Relaxed structures from a DFT study of F on O's site next to a vacancy of Sn in SnO2 (P42/mnm)

They can include metastable forms and reference structures, such as a clean host or a free molecule. Learned potentials proposed many of the starting structures, and made any amorphous part.

A periodic cell (FO79Sn39, charge -2, net moment 1 μB), relaxed in HSE06:
119
Lattice="9.5091 -4.7546 -6.3757 -4.7546 -9.5091 6.3757 -9.5091 4.7546 -6.3757" pbc="T T T"
O 0.871 -0.987 -11.12
O -3.299 1.436 -9.557
O 1.456 -3.324 -9.543
O -1.462 -1.454 -9.538
Sn -0.018 -0.011 -9.55
O -3.901 -5.663 -7.985
O 3.83 -3.831 -7.967
Sn -2.375 -2.393 -7.963
Sn 2.384 -2.364 -7.976
O -3.833 -0.925 -7.965
O -5.681 0.922 -7.974
O -0.892 -3.816 -7.945
O 0.921 -0.919 -7.946
Sn -4.726 -9.476 -6.359
O 3.316 -6.212 -6.38
Sn -4.732 -4.807 -6.428
Sn 4.759 -4.757 -6.377
Sn 0.059 -4.706 -6.385
O -3.303 -3.29 -6.377
O 1.485 -3.269 -6.365
O 6.19 -3.294 -6.385
O -6.211 -1.439 -6.384
O -1.446 -1.446 -6.367
Sn -4.761 0.005 -6.378
O -8.042 1.442 -6.396
O -3.297 1.438 -6.367
O -3.352 -8.11 -6.274
F -1.389 -6.139 -6.217
O -0.912 -8.567 -4.781
O 3.854 -8.592 -4.762
Sn -2.465 -7.221 -4.818
Sn -7.156 -7.136 -4.773
Sn 2.396 -7.143 -4.785
Sn 7.157 -7.117 -4.784
O -3.811 -5.664 -4.785
O 0.944 -5.663 -4.802
O 5.68 -5.676 -4.784
O -5.658 -3.842 -4.814
O -0.908 -3.819 -4.799
O 3.84 -3.834 -4.784
Sn -7.109 -2.378 -4.792
Sn -2.397 -2.389 -4.797
Sn 2.396 -2.368 -4.767
O -8.523 -0.887 -4.811
O -3.843 -0.925 -4.782
O 0.926 -0.91 -4.759
O -5.683 0.918 -4.777
Sn -7.159 2.358 -4.777
O -5.744 -8.628 -4.749
O -10.919 -1.392 -3.296
O -1.462 -10.962 -3.194
Sn -0.004 -9.499 -3.204
Sn 4.792 -9.53 -3.152
O 1.441 -8.037 -3.2
O 6.226 -8.029 -3.203
O -6.19 -6.231 -3.194
O -1.481 -6.236 -3.23
O 3.291 -6.193 -3.2
Sn -4.758 -4.761 -3.206
Sn -0.02 -4.78 -3.209
Sn 4.756 -4.76 -3.185
O -8.011 -3.298 -3.208
O -3.305 -3.305 -3.189
O 1.447 -3.31 -3.197
O -6.194 -1.463 -3.18
O -1.496 -1.483 -3.195
Sn -9.538 -0.04 -3.196
Sn -4.761 -0.002 -3.186
Sn -0.079 -0.048 -3.162
O -3.317 1.454 -3.183
O -3.325 -8.079 -3.148
Sn -9.536 -4.706 -3.144
Sn 2.382 -11.873 -1.596
O 0.913 -10.426 -1.601
O -5.68 -8.589 -1.573
O -0.92 -8.591 -1.597
O 3.793 -8.545 -1.599
Sn -7.129 -7.137 -1.591
Sn -2.377 -7.132 -1.6
Sn 2.372 -7.128 -1.601
O -8.544 -5.722 -1.594
O -3.833 -5.672 -1.598
O 0.92 -5.677 -1.617
O -10.361 -3.86 -1.587
O -5.669 -3.84 -1.594
O -0.923 -3.837 -1.614
Sn -7.143 -2.391 -1.592
Sn -2.387 -2.394 -1.584
Sn 2.37 -2.36 -1.598
O 0.858 -0.974 -1.597
O -8.563 -0.907 -1.57
O -3.833 -0.928 -1.596
O -1.432 -6.184 -0.05
O -1.448 -10.963 0
O 3.255 -10.967 0.018
Sn -4.738 -9.477 0.022
Sn 0.009 -9.508 0.01
O -3.277 -8.025 0.023
O 1.444 -8.039 0
O -10.984 -6.237 0.017
O -6.197 -6.23 0.01
Sn -4.757 -4.766 0.011
Sn -9.549 -4.734 -0.043
Sn 0.018 -4.746 -0.01
O -8.014 -3.313 0.015
O -3.296 -3.306 0.008
O -1.467 -1.431 -0.014
O 0.906 -10.428 1.623
O -5.714 -8.607 1.611
O -0.921 -8.594 1.577
Sn -7.156 -7.122 1.595
Sn -2.287 -7.041 1.617
O -8.612 -5.673 1.571
O -3.849 -5.698 1.589
O -0.87 -3.77 1.56
O -3.219 -8.283 3.02
O -1.451 -10.983 3.188
O -6.248 -6.203 3.171
O -5.702 -8.594 4.773

A periodic cell (FO79Sn39, charge -3), relaxed in HSE06:
119
Lattice="9.5091 -4.7546 -6.3757 -4.7546 -9.5091 6.3757 -9.5091 4.7546 -6.3757" pbc="T T T"
O 0.871 -0.986 -11.124
Sn -0.021 -0.014 -9.556
O -3.301 1.44 -9.558
O 1.453 -3.332 -9.543
O -1.469 -1.457 -9.54
O -3.865 -5.608 -7.953
O 3.83 -3.833 -7.97
Sn -2.39 -2.406 -7.964
Sn 2.381 -2.369 -7.98
O -3.842 -0.925 -7.97
O 0.913 -0.937 -7.962
O -5.688 0.92 -7.973
O -0.897 -3.822 -7.942
Sn -4.724 -9.467 -6.374
O 3.315 -6.212 -6.38
Sn -4.732 -4.784 -6.414
Sn 4.757 -4.753 -6.377
Sn 0.055 -4.713 -6.385
O -3.306 -3.266 -6.35
O 1.502 -3.303 -6.379
O 6.182 -3.285 -6.376
O -1.458 -1.451 -6.394
O -6.204 -1.448 -6.383
Sn -4.761 0.006 -6.38
O -8.057 1.423 -6.397
O -3.317 1.454 -6.379
O -3.354 -8.103 -6.251
F -1.387 -6.147 -6.202
O -5.744 -8.626 -4.75
O -0.912 -8.575 -4.774
O 3.85 -8.586 -4.755
Sn -2.467 -7.222 -4.795
Sn -7.148 -7.131 -4.771
Sn 2.396 -7.148 -4.782
Sn 7.152 -7.12 -4.787
O -3.806 -5.654 -4.773
O 0.938 -5.674 -4.798
O 5.675 -5.673 -4.782
O -5.66 -3.837 -4.801
O -0.904 -3.823 -4.796
O 3.832 -3.833 -4.784
Sn -7.114 -2.376 -4.787
Sn -2.359 -2.353 -4.785
Sn 2.376 -2.37 -4.773
O 0.865 -1.005 -4.811
O -8.502 -0.876 -4.811
O -3.836 -0.912 -4.781
O -5.691 0.911 -4.778
Sn -7.174 2.345 -4.783
O -10.891 -1.397 -3.316
O -1.462 -10.974 -3.201
Sn -0.001 -9.511 -3.2
O 1.437 -8.041 -3.198
O 6.216 -8.025 -3.206
O -6.181 -6.224 -3.192
O -1.482 -6.242 -3.212
O 3.282 -6.186 -3.197
Sn -0.021 -4.785 -3.203
Sn 4.751 -4.753 -3.186
Sn -4.741 -4.748 -3.197
O -8.014 -3.3 -3.204
O -3.289 -3.28 -3.188
O 1.452 -3.335 -3.192
O -6.19 -1.463 -3.177
O -1.449 -1.444 -3.193
Sn -9.542 -0.046 -3.199
Sn -4.757 0.002 -3.187
O -3.332 1.472 -3.186
Sn 4.806 -9.557 -3.148
O -3.325 -8.079 -3.13
Sn -9.553 -4.707 -3.145
Sn 2.393 -11.887 -1.594
O 0.921 -10.432 -1.597
O -5.692 -8.597 -1.585
O -0.916 -8.601 -1.594
O 3.788 -8.546 -1.603
Sn -7.124 -7.132 -1.593
Sn -2.375 -7.135 -1.564
Sn 2.371 -7.132 -1.599
O -8.546 -5.721 -1.6
O -3.827 -5.662 -1.593
O 0.905 -5.696 -1.607
O -10.364 -3.867 -1.577
O -5.667 -3.833 -1.594
O -0.929 -3.847 -1.608
Sn -7.146 -2.392 -1.591
Sn -2.351 -2.357 -1.595
Sn 2.354 -2.367 -1.595
O 0.864 -0.978 -1.589
O -8.563 -0.913 -1.568
O -3.828 -0.914 -1.596
O -1.447 -10.973 -0.005
O 3.263 -10.962 0.019
Sn -4.746 -9.494 0.013
Sn 0.009 -9.514 0.016
O -3.299 -8.052 0.008
O 1.45 -8.046 0.004
O -10.983 -6.251 0.021
O -6.197 -6.219 0.005
O -1.456 -6.22 0.006
Sn -0.016 -4.779 0.003
Sn -9.55 -4.743 -0.039
Sn -4.748 -4.749 0.014
O -8.015 -3.316 0.016
O -3.294 -3.279 -0.01
O -1.46 -1.426 -0.002
O 0.913 -10.434 1.628
O -5.769 -8.643 1.567
O -0.909 -8.613 1.578
Sn -7.146 -7.132 1.588
O -8.605 -5.675 1.571
O -3.839 -5.655 1.577
O -0.866 -3.759 1.562
Sn -2.379 -7.139 1.721
O -3.376 -8.122 3.057
O -1.463 -10.993 3.186
Sn -4.728 -9.471 3.186
O -6.244 -6.209 3.173
O -5.739 -8.626 4.786

A periodic cell (FO79Sn39, charge -2, net moment 1 μB), relaxed in DD-r2SCAN (24.3% exact exchange):
119
Lattice="9.4416 -4.7208 -6.343 -4.7208 -9.4416 6.343 -9.4416 4.7208 -6.343" pbc="T T T"
O 0.865 -0.981 -11.063
O 1.446 -3.3 -9.494
O -1.45 -1.44 -9.489
Sn -0.018 -0.008 -9.502
O -3.278 1.426 -9.507
O -3.867 -5.632 -7.945
O -0.885 -3.785 -7.903
O 3.802 -3.801 -7.926
Sn -2.359 -2.376 -7.922
Sn 2.367 -2.346 -7.934
O -3.804 -0.919 -7.924
O 0.916 -0.912 -7.906
O -5.641 0.92 -7.933
Sn -4.692 -4.778 -6.395
Sn 0.057 -4.674 -6.353
O 6.145 -3.27 -6.352
O -6.163 -1.428 -6.352
O -7.984 1.432 -6.363
Sn -4.696 -9.41 -6.328
O 3.294 -6.167 -6.347
Sn 4.725 -4.722 -6.344
O -3.28 -3.269 -6.344
O 1.473 -3.247 -6.332
O -1.435 -1.433 -6.334
Sn -4.726 0.006 -6.345
O -3.275 1.428 -6.334
O -3.33 -8.055 -6.236
F -1.378 -6.093 -6.186
O -0.904 -8.5 -4.754
Sn -2.442 -7.164 -4.794
Sn 2.38 -7.093 -4.76
Sn 7.106 -7.066 -4.759
O -3.779 -5.623 -4.758
O 0.938 -5.627 -4.777
O 5.643 -5.636 -4.759
O -5.617 -3.813 -4.791
O -0.903 -3.791 -4.774
O 3.811 -3.803 -4.759
Sn -7.056 -2.361 -4.767
Sn -2.379 -2.373 -4.772
O -8.458 -0.881 -4.786
O -3.813 -0.92 -4.757
O -5.643 0.914 -4.752
Sn -7.106 2.343 -4.753
O -5.706 -8.564 -4.726
O 3.827 -8.529 -4.736
Sn -7.106 -7.083 -4.748
Sn 2.378 -2.348 -4.743
O 0.919 -0.905 -4.734
O -10.837 -1.375 -3.284
O -1.449 -10.881 -3.178
Sn -0.002 -9.431 -3.187
O 1.432 -7.983 -3.182
O 6.181 -7.974 -3.187
O -6.145 -6.183 -3.177
O -1.466 -6.187 -3.212
O 3.271 -6.147 -3.183
Sn -4.724 -4.726 -3.189
Sn -0.017 -4.745 -3.192
Sn 4.723 -4.725 -3.169
O -7.956 -3.276 -3.192
O -3.283 -3.283 -3.172
O 1.437 -3.288 -3.18
O -6.147 -1.451 -3.163
O -1.484 -1.471 -3.179
Sn -9.465 -0.034 -3.178
Sn -4.726 -0.001 -3.169
O -3.295 1.444 -3.167
Sn 4.763 -9.466 -3.136
O -3.301 -8.021 -3.134
Sn -9.473 -4.665 -3.127
Sn -0.077 -0.048 -3.146
Sn 2.367 -11.787 -1.588
O 0.909 -10.353 -1.592
O -5.641 -8.524 -1.565
O -0.915 -8.528 -1.588
O 3.771 -8.486 -1.59
Sn -7.079 -7.083 -1.583
Sn -2.36 -7.081 -1.592
Sn 2.359 -7.078 -1.592
O -8.487 -5.678 -1.587
O -3.803 -5.633 -1.589
O 0.918 -5.638 -1.608
O -10.291 -3.821 -1.578
O -5.63 -3.809 -1.586
O -0.916 -3.806 -1.605
Sn -7.093 -2.375 -1.584
Sn -2.369 -2.377 -1.576
Sn 2.356 -2.342 -1.59
O 0.854 -0.97 -1.589
O -8.498 -0.901 -1.561
O -3.804 -0.922 -1.587
O -1.435 -10.881 0
O 3.235 -10.885 0.019
Sn -4.705 -9.41 0.022
Sn 0.009 -9.439 0.011
O -3.255 -7.971 0.025
O 1.434 -7.984 0
O -10.903 -6.187 0.018
O -6.152 -6.181 0.009
O -1.419 -6.137 -0.05
Sn -9.484 -4.694 -0.042
Sn -4.723 -4.73 0.011
Sn 0.021 -4.712 -0.009
O -7.958 -3.292 0.016
O -3.273 -3.284 0.009
O -1.455 -1.418 -0.015
O 0.9 -10.354 1.616
O -5.673 -8.54 1.604
O -0.919 -8.53 1.567
Sn -7.104 -7.069 1.586
Sn -2.271 -6.99 1.609
O -3.82 -5.661 1.579
O -8.55 -5.633 1.563
O -0.862 -3.739 1.552
O -3.199 -8.214 3.015
O -1.44 -10.898 3.171
O -6.201 -6.154 3.155
O -5.665 -8.532 4.747

A periodic cell (FO79Sn39, charge -3), relaxed in DD-r2SCAN (24.3% exact exchange):
119
Lattice="9.4416 -4.7208 -6.343 -4.7208 -9.4416 6.343 -9.4416 4.7208 -6.343" pbc="T T T"
O 0.867 -0.98 -11.067
O 1.444 -3.308 -9.494
O -1.456 -1.444 -9.49
Sn -0.02 -0.01 -9.507
O -3.279 1.431 -9.508
O -3.826 -5.572 -7.911
O -0.89 -3.791 -7.9
O 3.803 -3.803 -7.929
Sn -2.372 -2.388 -7.923
Sn 2.366 -2.35 -7.938
O -3.81 -0.919 -7.929
O 0.91 -0.929 -7.922
O -5.647 0.918 -7.933
Sn -4.691 -4.753 -6.381
Sn 0.055 -4.681 -6.352
O -6.155 -1.435 -6.351
O -1.444 -1.437 -6.362
O -7.998 1.413 -6.365
Sn -4.692 -9.401 -6.342
O 3.295 -6.167 -6.347
Sn 4.725 -4.718 -6.344
O 1.491 -3.28 -6.346
O 6.137 -3.26 -6.344
O -3.282 -3.243 -6.317
Sn -4.725 0.007 -6.347
O -3.294 1.445 -6.347
O -3.332 -8.047 -6.213
F -1.373 -6.101 -6.17
Sn -2.443 -7.165 -4.772
Sn 2.382 -7.097 -4.757
Sn 7.103 -7.068 -4.762
O 0.935 -5.636 -4.774
O 5.639 -5.632 -4.758
O -5.618 -3.807 -4.777
O -0.898 -3.794 -4.771
O 3.805 -3.803 -4.76
Sn -7.06 -2.36 -4.763
Sn -2.341 -2.336 -4.761
O 0.861 -0.999 -4.787
O -8.436 -0.87 -4.786
O -3.804 -0.905 -4.757
O -5.651 0.908 -4.754
Sn -7.121 2.331 -4.759
O -5.705 -8.562 -4.726
O -0.903 -8.507 -4.748
O 3.825 -8.524 -4.729
Sn -7.097 -7.077 -4.747
O -3.772 -5.613 -4.747
Sn 2.361 -2.352 -4.749
O -10.808 -1.381 -3.306
O -1.448 -10.892 -3.185
Sn 0.001 -9.442 -3.184
O 1.429 -7.985 -3.181
O 6.172 -7.97 -3.191
O -6.134 -6.175 -3.176
O -1.465 -6.193 -3.195
O 3.263 -6.139 -3.18
Sn -0.017 -4.75 -3.185
Sn -4.705 -4.712 -3.181
Sn 4.719 -4.718 -3.17
O -7.958 -3.278 -3.189
O -3.266 -3.257 -3.171
O 1.444 -3.311 -3.176
O -6.142 -1.451 -3.16
O -1.435 -1.432 -3.177
Sn -9.468 -0.04 -3.18
Sn -4.721 0.003 -3.17
O -3.309 1.463 -3.169
Sn 4.781 -9.495 -3.132
O -3.299 -8.02 -3.116
Sn -9.49 -4.665 -3.129
Sn 2.378 -11.799 -1.586
O 0.918 -10.358 -1.589
O -5.652 -8.531 -1.578
O -0.91 -8.537 -1.587
O 3.768 -8.487 -1.596
Sn -7.074 -7.077 -1.586
Sn -2.356 -7.083 -1.557
Sn 2.359 -7.082 -1.591
O -8.487 -5.675 -1.592
O 0.905 -5.656 -1.598
O -3.795 -5.622 -1.586
O -10.292 -3.828 -1.568
O -5.627 -3.802 -1.586
O -0.921 -3.817 -1.599
Sn -7.094 -2.376 -1.583
Sn -2.333 -2.34 -1.586
Sn 2.341 -2.348 -1.587
O 0.86 -0.974 -1.581
O -8.498 -0.906 -1.558
O -3.796 -0.908 -1.588
O -1.433 -10.892 -0.005
O 3.244 -10.88 0.02
Sn -4.712 -9.425 0.012
Sn 0.012 -9.445 0.015
O -3.275 -7.996 0.007
O 1.442 -7.99 0.003
O -10.901 -6.201 0.021
O -6.15 -6.17 0.004
O -1.441 -6.173 0.005
Sn -9.483 -4.703 -0.039
Sn -4.712 -4.714 0.013
Sn -0.011 -4.744 0.004
O -7.958 -3.295 0.017
O -3.27 -3.256 -0.009
O -1.447 -1.413 -0.002
O 0.908 -10.358 1.62
O -5.73 -8.578 1.559
O -0.904 -8.546 1.566
Sn -7.094 -7.078 1.58
O -8.541 -5.634 1.562
O -3.806 -5.617 1.564
O -0.857 -3.728 1.555
Sn -2.36 -7.086 1.71
O -3.354 -8.067 3.034
O -1.45 -10.909 3.169
Sn -4.696 -9.407 3.17
O -6.194 -6.161 3.156
O -5.701 -8.564 4.761

A periodic cell (FO79Sn39, charge -2, net moment 1 μB), relaxed in r2SCAN:
119
Lattice="9.5192 -4.7596 -6.4013 -4.7596 -9.5192 6.4013 -9.5192 4.7596 -6.4013" pbc="T T T"
O 0.874 -0.985 -11.165
O 1.454 -3.329 -9.58
O -1.462 -1.454 -9.577
Sn -0.018 -0.008 -9.588
O -3.303 1.439 -9.595
O -3.881 -5.676 -8.02
O -0.896 -3.821 -7.976
O 3.832 -3.834 -7.998
Sn -2.378 -2.395 -7.995
Sn 2.384 -2.367 -8.007
O -3.835 -0.926 -7.996
O 0.921 -0.92 -7.979
O -5.689 0.925 -8.006
Sn -4.731 -4.816 -6.454
Sn -4.728 -9.482 -6.384
O 3.321 -6.218 -6.406
Sn 4.765 -4.761 -6.403
Sn 0.054 -4.715 -6.409
O -3.305 -3.294 -6.401
O 1.482 -3.272 -6.388
O 6.195 -3.294 -6.409
O -6.215 -1.44 -6.41
O -1.444 -1.447 -6.393
Sn -4.765 0.007 -6.403
O -8.053 1.441 -6.42
O -3.303 1.442 -6.394
O -3.351 -8.106 -6.314
F -1.395 -6.15 -6.255
O -5.749 -8.633 -4.769
O -0.912 -8.572 -4.801
O 3.859 -8.599 -4.78
Sn -2.465 -7.226 -4.838
Sn 2.4 -7.151 -4.804
Sn -7.163 -7.14 -4.792
Sn 7.165 -7.124 -4.803
O -3.808 -5.666 -4.804
O 0.945 -5.673 -4.821
O 5.688 -5.682 -4.802
O -5.661 -3.844 -4.835
O -0.911 -3.823 -4.817
O 3.843 -3.837 -4.802
Sn -7.115 -2.381 -4.81
Sn -2.394 -2.387 -4.814
Sn 2.401 -2.37 -4.786
O -8.532 -0.89 -4.827
O -3.845 -0.925 -4.801
O 0.929 -0.909 -4.78
O -5.69 0.92 -4.795
Sn -7.168 2.359 -4.795
O -10.929 -1.411 -3.297
O -1.463 -10.973 -3.207
Sn -0.004 -9.509 -3.217
Sn 4.801 -9.544 -3.167
O -3.328 -8.086 -3.162
O 1.444 -8.048 -3.212
O 6.232 -8.039 -3.215
O -6.193 -6.234 -3.207
O -1.48 -6.241 -3.244
O 3.297 -6.198 -3.211
Sn -4.76 -4.762 -3.219
Sn -0.018 -4.784 -3.221
Sn 4.762 -4.763 -3.197
Sn -9.554 -4.703 -3.155
O -8.022 -3.302 -3.22
O -3.305 -3.304 -3.201
O 1.448 -3.314 -3.21
O -6.199 -1.463 -3.192
O -1.486 -1.475 -3.209
Sn -9.551 -0.042 -3.207
Sn -4.765 -0.001 -3.198
Sn -0.065 -0.027 -3.174
O -3.322 1.459 -3.196
Sn 2.384 -11.885 -1.602
O 0.916 -10.438 -1.608
O -5.69 -8.595 -1.582
O -0.921 -8.599 -1.603
O 3.804 -8.559 -1.605
Sn -7.137 -7.139 -1.598
Sn -2.378 -7.138 -1.605
Sn 2.378 -7.137 -1.606
O -8.558 -5.722 -1.602
O -3.833 -5.676 -1.605
O 0.922 -5.687 -1.622
O -10.383 -3.848 -1.59
O -5.675 -3.84 -1.601
O -0.924 -3.84 -1.619
Sn -7.15 -2.394 -1.598
Sn -2.381 -2.389 -1.592
Sn 2.371 -2.362 -1.603
O 0.859 -0.975 -1.601
O -8.571 -0.909 -1.575
O -3.833 -0.926 -1.602
O -1.448 -10.974 0
O 3.263 -10.975 0.017
Sn -4.747 -9.484 0.02
Sn 0.011 -9.519 0.01
O -3.284 -8.036 0.02
O 1.448 -8.05 0
O -10.995 -6.241 0.019
O -6.202 -6.232 0.009
O -1.436 -6.193 -0.042
Sn -4.759 -4.766 0.009
Sn 0.016 -4.755 -0.008
Sn -9.562 -4.735 -0.044
O -8.023 -3.319 0.016
O -3.298 -3.306 0.006
O -1.463 -1.428 -0.011
O 0.907 -10.438 1.632
O -5.724 -8.612 1.614
O -0.921 -8.602 1.581
Sn -7.163 -7.127 1.6
Sn -2.302 -7.062 1.631
O -8.621 -5.677 1.576
O -3.851 -5.702 1.594
O -0.874 -3.777 1.57
O -3.22 -8.284 3.036
O -1.451 -10.992 3.202
O -6.25 -6.207 3.185
O -5.712 -8.601 4.797

A periodic cell (FO79Sn39, charge -3), relaxed in r2SCAN:
119
Lattice="9.5192 -4.7596 -6.4013 -4.7596 -9.5192 6.4013 -9.5192 4.7596 -6.4013" pbc="T T T"
O 0.876 -0.983 -11.17
O 1.454 -3.337 -9.582
O -1.467 -1.456 -9.578
Sn -0.019 -0.011 -9.594
O -3.303 1.443 -9.596
O -3.853 -5.624 -7.984
O -0.897 -3.824 -7.974
O 3.834 -3.836 -8.002
Sn -2.39 -2.407 -7.996
Sn 2.384 -2.372 -8.011
O -3.842 -0.925 -8.002
O 0.916 -0.937 -7.995
O -5.693 0.924 -8.006
Sn -4.725 -9.473 -6.4
O 3.322 -6.218 -6.405
Sn -4.73 -4.791 -6.441
Sn 4.764 -4.757 -6.403
Sn 0.052 -4.722 -6.411
O -3.308 -3.268 -6.376
O 1.503 -3.308 -6.405
O 6.189 -3.286 -6.402
O -6.207 -1.447 -6.41
O -1.456 -1.449 -6.421
Sn -4.764 0.008 -6.406
O -8.064 1.424 -6.423
O -3.319 1.457 -6.405
O -3.349 -8.102 -6.294
F -1.391 -6.158 -6.241
O -5.747 -8.631 -4.771
O -0.911 -8.579 -4.795
O 3.858 -8.594 -4.772
Sn -2.466 -7.227 -4.818
Sn 2.401 -7.156 -4.802
Sn -7.155 -7.135 -4.79
Sn 7.162 -7.125 -4.807
O -3.803 -5.658 -4.793
O 0.94 -5.683 -4.819
O 5.685 -5.678 -4.802
O -5.663 -3.84 -4.822
O -0.907 -3.827 -4.816
O 3.837 -3.835 -4.804
Sn -7.118 -2.379 -4.807
Sn -2.359 -2.353 -4.804
Sn 2.38 -2.372 -4.793
O 0.869 -1.004 -4.83
O -8.509 -0.878 -4.83
O -3.836 -0.912 -4.801
O -5.696 0.914 -4.798
Sn -7.18 2.348 -4.802
O -10.907 -1.404 -3.312
O -1.462 -10.983 -3.214
Sn 4.819 -9.571 -3.159
Sn 0 -9.52 -3.214
O 1.439 -8.05 -3.211
O 6.224 -8.034 -3.22
O -6.183 -6.227 -3.205
O -1.48 -6.246 -3.227
O 3.287 -6.189 -3.21
Sn -4.742 -4.751 -3.211
Sn -0.019 -4.79 -3.216
Sn 4.758 -4.757 -3.199
Sn -9.567 -4.705 -3.156
O -8.023 -3.304 -3.217
O -3.291 -3.282 -3.201
O 1.455 -3.339 -3.206
O -6.193 -1.464 -3.189
O -1.444 -1.442 -3.207
Sn -9.552 -0.046 -3.211
Sn -4.76 0.004 -3.2
O -3.335 1.476 -3.199
O -3.326 -8.086 -3.145
Sn 2.397 -11.897 -1.6
O 0.925 -10.442 -1.604
O -5.697 -8.602 -1.592
O -0.917 -8.608 -1.601
O 3.799 -8.557 -1.611
Sn -7.13 -7.135 -1.6
Sn -2.375 -7.141 -1.571
Sn 2.377 -7.14 -1.606
O -8.557 -5.722 -1.607
O -3.827 -5.667 -1.6
O 0.91 -5.703 -1.614
O -10.385 -3.856 -1.583
O -5.671 -3.834 -1.601
O -0.929 -3.85 -1.614
Sn -7.152 -2.394 -1.598
Sn -2.349 -2.356 -1.601
Sn 2.359 -2.368 -1.602
O 0.866 -0.98 -1.596
O -8.57 -0.914 -1.574
O -3.827 -0.914 -1.602
O -1.446 -10.983 -0.006
O 3.27 -10.97 0.019
Sn -4.75 -9.502 0.012
Sn 0.011 -9.524 0.016
O -3.301 -8.06 0.01
O 1.453 -8.055 0.004
O -10.992 -6.254 0.021
O -6.2 -6.221 0.004
O -1.455 -6.225 0.008
Sn -4.75 -4.751 0.014
Sn -0.012 -4.783 0.002
Sn -9.562 -4.743 -0.041
O -8.023 -3.321 0.016
O -3.296 -3.281 -0.01
O -1.456 -1.423 -0.001
O 0.914 -10.442 1.636
O -5.772 -8.648 1.574
O -0.912 -8.618 1.583
Sn -7.152 -7.136 1.594
O -8.613 -5.679 1.576
O -3.837 -5.662 1.582
O -0.865 -3.762 1.569
Sn -2.379 -7.145 1.728
O -3.37 -8.122 3.087
O -1.463 -11 3.199
Sn -4.728 -9.477 3.198
O -6.245 -6.212 3.186
O -5.746 -8.635 4.805
